Relaxed crystal structures

Cd3MnSe4 (P3m1), relaxed in r2SCAN+rVV10:
{"group": "P3m1", "cell": {"a": 4.268, "c": 13.935}, "sites": [["Mn", "1b", "1/3", "2/3", 0], ["Se", "1b", "1/3", "2/3", 0.1816], ["Cd", "1c", "2/3", "1/3", 0.2484], ["Se", "1c", "2/3", "1/3", 0.4379], ["Cd", "1b", "1/3", "2/3", 0.5036], ["Se", "1b", "1/3", "2/3", 0.6932], ["Cd", "1c", "2/3", "1/3", 0.7594], ["Se", "1c", "2/3", "1/3", 0.9494]]}

Cd3MnS4 (P3m1), relaxed in r2SCAN+rVV10:
{"group": "P3m1", "cell": {"a": 4.088, "c": 13.323}, "sites": [["Mn", "1b", "1/3", "2/3", 0], ["S", "1b", "1/3", "2/3", 0.1808], ["Cd", "1c", "2/3", "1/3", 0.2475], ["S", "1c", "2/3", "1/3", 0.4375], ["Cd", "1b", "1/3", "2/3", 0.5036], ["S", "1b", "1/3", "2/3", 0.6936], ["Cd", "1c", "2/3", "1/3", 0.7602], ["S", "1c", "2/3", "1/3", 0.9507]]}

Ag2MnHfS4 (Pm), relaxed in r2SCAN+rVV10:
{"group": "Pm", "cell": {"a": 6.467, "b": 3.668, "c": 6.813, "beta": 87.97}, "sites": [["Mn", "1a", 0, 0, 0], ["Hf", "1b", 0.4845, 0.5, 0.0297], ["S", "1a", 0.3248, 0, 0.2485], ["S", "1b", 0.8252, 0.5, 0.2172], ["S", "1a", 0.6596, 0, 0.823], ["S", "1b", 0.18, 0.5, 0.8181], ["Ag", "1a", 0.6581, 0, 0.4646], ["Ag", "1b", 0.0438, 0.5, 0.4983]]}

AgScS2 (P3m1), no spin, relaxed in r2SCAN+rVV10:
{"group": "P3m1", "cell": {"a": 3.761, "c": 6.726}, "sites": [["Ag", "1a", 0, 0, 0], ["Sc", "1b", "1/3", "2/3", 0.443], ["S", "1a", 0, 0, 0.6411], ["S", "1c", "2/3", "1/3", 0.2238]]}

Cu2MnHfS4 (Pm), relaxed in r2SCAN+rVV10:
{"group": "Pm", "cell": {"a": 6.433, "b": 3.689, "c": 5.981, "beta": 89.73}, "sites": [["Mn", "1a", 0, 0, 0], ["Hf", "1b", 0.5059, 0.5, 0.0596], ["S", "1a", 0.337, 0, 0.3045], ["S", "1b", 0.8387, 0.5, 0.2961], ["S", "1a", 0.6584, 0, 0.8165], ["S", "1b", 0.1819, 0.5, 0.8207], ["Cu", "1a", 0.6668, 0, 0.4384], ["Cu", "1b", 0.1728, 0.5, 0.4465]]}

Ag2MnHfSe4 (Pm), relaxed in r2SCAN+rVV10:
{"group": "Pm", "cell": {"a": 6.742, "b": 3.829, "c": 7.023, "beta": 85.97}, "sites": [["Mn", "1a", 0, 0, 0], ["Hf", "1b", 0.4623, 0.5, 0.0372], ["Se", "1a", 0.2953, 0, 0.2603], ["Se", "1b", 0.8075, 0.5, 0.2141], ["Se", "1a", 0.6568, 0, 0.8236], ["Se", "1b", 0.1815, 0.5, 0.8032], ["Ag", "1a", 0.6255, 0, 0.4598], ["Ag", "1b", -0.0531, 0.5, 0.5386]]}

Cu2MnHfS4 (Pm), relaxed in r2SCAN+rVV10:
{"group": "Pm", "cell": {"a": 6.454, "b": 3.637, "c": 6.569, "beta": 69.07}, "sites": [["Mn", "1a", 0, 0, 0], ["Hf", "1b", 0.5129, 0.5, 0.0413], ["S", "1a", 0.2712, 0, 0.3068], ["S", "1b", 0.7602, 0.5, 0.2837], ["S", "1a", 0.7464, 0, 0.7986], ["S", "1b", 0.2536, 0.5, 0.8369], ["Cu", "1a", 0.8866, 0, 0.4278], ["Cu", "1b", 0.3838, 0.5, 0.479]]}

Ag2MnHfS4 (Pm), relaxed in r2SCAN+rVV10:
{"group": "Pm", "cell": {"a": 6.419, "b": 3.682, "c": 7.206, "beta": 72.49}, "sites": [["Mn", "1a", 0, 0, 0], ["Hf", "1b", 0.4823, 0.5, 0.0245], ["S", "1a", 0.2556, 0, 0.243], ["S", "1b", 0.7624, 0.5, 0.2182], ["S", "1a", 0.7173, 0, 0.8182], ["S", "1b", 0.2269, 0.5, 0.822], ["Ag", "1a", 0.789, 0, 0.4669], ["Ag", "1b", 0.3936, 0.5, 0.4767]]}

Ag2MnZrS4 (Pm), relaxed in r2SCAN+rVV10:
{"group": "Pm", "cell": {"a": 6.442, "b": 3.705, "c": 7.198, "beta": 72.17}, "sites": [["Mn", "1a", 0, 0, 0], ["Zr", "1b", 0.4844, 0.5, 0.0286], ["S", "1a", 0.2591, 0, 0.2518], ["S", "1b", 0.7697, 0.5, 0.2213], ["S", "1a", 0.7217, 0, 0.8181], ["S", "1b", 0.2273, 0.5, 0.8251], ["Ag", "1a", 0.8134, 0, 0.4639], ["Ag", "1b", 0.4051, 0.5, 0.4805]]}
